Relaxed structures from a DFT study of one Ar atom in amorphous Si4O5N2

They can include metastable forms, forms that only their symmetry keeps from distorting, and reference structures, such as a clean host or a free molecule. Many lattices were held, and may come from another functional. Learned potentials proposed many of the starting structures, and made any amorphous part.

A cell of the film (20 N, 50 O and 40 Si atoms), relaxed in r2SCAN+rVV10:
110
Lattice="11.4349 -0.0912 0.0639 -0.0918 11.4043 0.1485 0.0654 0.1486 11.1513" pbc="T T T"
O 7.431 5.524 0.287
Si 4.66 2.619 0.387
Si 1.979 7.773 0.421
Si 1.474 10.512 0.398
O 6.221 3.078 0.588
O 0.444 7.331 0.604
Si 7.668 2.354 0.741
N 3.496 3.812 0.918
O 9.158 7.47 0.868
N 2.959 6.519 1.049
N 7.189 0.733 1.097
O 11.006 2.25 1.106
N 2.443 9.307 1.109
O 7.667 9.54 1.224
N 9.731 11.212 1.168
N 4.303 1.186 1.289
O 10.205 5.161 1.261
N 5.601 7.322 1.327
O 0.959 0.053 1.396
Si 10.532 6.763 1.373
Si 5.685 0.291 1.805
Si 11.031 0.767 1.796
Si 8.193 10.947 1.838
Si 6.46 8.712 1.928
O 8.466 3.077 1.958
N 5.27 9.984 1.989
Si 4.179 6.838 2.229
Si 9.261 4.414 2.361
Si 3.62 9.636 2.385
Si 3.28 4.062 2.652
Si 3.376 1.221 2.77
O 8.112 5.457 2.861
O 1.82 1.582 3.038
O 1.706 4.38 3.02
O 10.838 7.11 2.955
O 3.733 8.155 3.112
N 4.325 5.378 3.161
O 7.289 8.112 3.229
O 3.208 10.979 3.248
O 5.766 0.776 3.394
O 10.824 0.905 3.397
O 3.865 2.713 3.376
O 10.367 4.048 3.488
O 7.986 11.043 3.515
Si 7.756 6.693 3.84
Si 0.43 4.247 4.035
Si 0.708 1.433 4.186
Si 7.049 0.497 4.369
Si 10.775 6.872 4.538
Si 5.215 5.233 4.635
O 6.455 6.281 4.734
O 7.755 1.939 4.754
O 0.579 2.877 4.905
O 5.898 3.788 4.933
N 9.105 6.671 4.912
N 0.339 5.614 5.058
O 1.119 0.33 5.257
O -0.019 8.18 5.336
Si 7.165 3.129 5.698
O 4.192 5.584 5.841
N 6.254 11.301 6.011
O 8.212 4.313 6.107
Si 8.71 5.835 6.335
Si 0.436 5.593 6.754
Si 0.413 8.387 6.899
O 1.39 9.655 6.944
Si 0.777 11.152 6.869
O 6.684 2.385 7.065
Si 5.817 1.009 7.181
O 10.233 5.764 7.173
O 8.272 9.998 7.277
Si 6.678 10.183 7.298
O 10.625 11.049 7.268
Si 4.442 5.608 7.44
O 4.305 1.537 7.537
N 8.208 6.924 7.51
N 1.104 6.954 7.535
O 0.953 4.326 7.571
O 6.083 8.691 7.554
O 1.592 0.599 7.833
O 5.943 5.986 7.824
N 10.457 8.494 7.925
O 4.048 4.14 7.966
Si 9.668 9.995 8.044
O 3.624 6.828 8.089
Si 6.751 7.341 8.246
Si 9.706 7.004 8.349
O 6.148 11.269 8.433
Si 3.824 2.681 8.611
Si 2.215 6.857 8.857
N 2.195 2.65 9.204
Si 1.267 4.066 9.174
Si 1.425 1.139 9.336
O 9.377 10.395 9.607
N 2.156 5.392 9.822
N 9.807 6.37 9.815
O 4.713 2.507 9.942
N 7.032 7.503 9.936
O 2.225 8.065 9.936
N 11.21 1.059 9.976
O 11.271 3.726 9.958
O 2.351 0.183 10.285
O 4.859 5.721 10.524
O 8.893 2.532 10.697
Si 10.538 2.495 10.699
Si 8.53 6.787 10.738
Si 10.398 10.976 10.714
O 0.221 10.028 10.793
Si 3.347 5.376 11.107
Si 6.144 6.553 11.086
